Relaxed surfaces of InSiTe3 (P-31m)

Miller indices refer to the conventional cell with roughly a = 7.0 Å, c = 7.1 Å. A slab's termination, or an adsorbate's site, needn't be the most stable one. Unless it was free, the lattice is the bulk crystal's, which may come from another functional.

A (0001) slab (4 In, 4 Si and 12 Te atoms), relaxed in r2SCAN+rVV10:
20
Lattice="7.0764 0 0 -3.5382 6.1283 0 0 0 25.3411" pbc="T T F"
Te 4.68 0 7.171
Te 1.198 2.075 7.171
Te -2.34 4.053 7.171
Si 0 0 7.912
In 3.538 2.043 9.059
In 0 4.086 9.059
Si 0 0 10.222
Te 2.4 0 10.955
Te -1.2 2.078 10.955
Te 2.338 4.05 10.955
Te 4.676 0 14.386
Te 1.2 2.078 14.386
Te -2.338 4.05 14.386
Si 0 0 15.119
In 3.538 2.043 16.282
In 0 4.086 16.282
Si 0 0 17.429
Te 2.396 0 18.17
Te -1.198 2.075 18.17
Te 2.34 4.053 18.17

A (10-13) slab (10 In, 10 Si and 30 Te atoms), relaxed in r2SCAN+rVV10:
50
Lattice="7.0764 0 0 3.5382 19.7489 0 0 0 28.336" pbc="T T F"
Te 8.583 18.154 7.324
Te 4.97 15.925 7.791
Si 7.302 16.412 8.593
Te 8.419 14.146 8.716
In 3.625 18.055 9.189
Te 4.82 12.178 9.386
Te 8.279 10.292 10.16
In 3.62 14.686 10.441
Te 5.734 19.381 10.539
Si 7.008 17.226 10.735
Te 4.782 8.334 10.927
Si 3.599 10.54 10.853
In 7.135 12.882 11.163
Te 9.353 17.366 11.635
Te 1.213 6.512 11.655
Te 5.86 15.462 12.14
Te 4.676 4.577 12.407
In 7.108 9.076 12.674
Te 9.462 13.591 12.931
Si 3.582 11.383 13.005
Si 7.074 4.849 13.092
Te 1.178 2.639 13.16
In 3.565 7.163 13.42
Te 5.984 11.68 13.669
Te 4.691 0.822 13.885
Te 2.386 9.714 14.451
Te 4.631 18.604 14.667
In 3.511 3.372 14.916
Si 7.078 5.687 15.244
Te 5.899 7.897 15.176
Si 7.033 18.901 15.331
Te 8.229 16.694 15.405
In 7.045 1.46 15.662
Te 2.401 5.958 15.929
Te 4.755 14.822 16.196
Te 5.863 4.024 16.681
Te 8.338 12.919 16.701
In 3.48 17.402 17.173
Te 2.294 2.201 17.409
Si 7.015 19.744 17.483
Si 3.606 13.058 17.601
Te 4.88 10.904 17.797
In 6.995 15.598 17.895
Te 5.874 0.243 18.176
Te 5.795 18.107 18.95
In 6.99 12.229 19.147
Te 9.272 16.138 19.62
Si 3.313 13.873 19.743
Te 5.645 14.359 20.546
Te 9.108 12.13 21.012
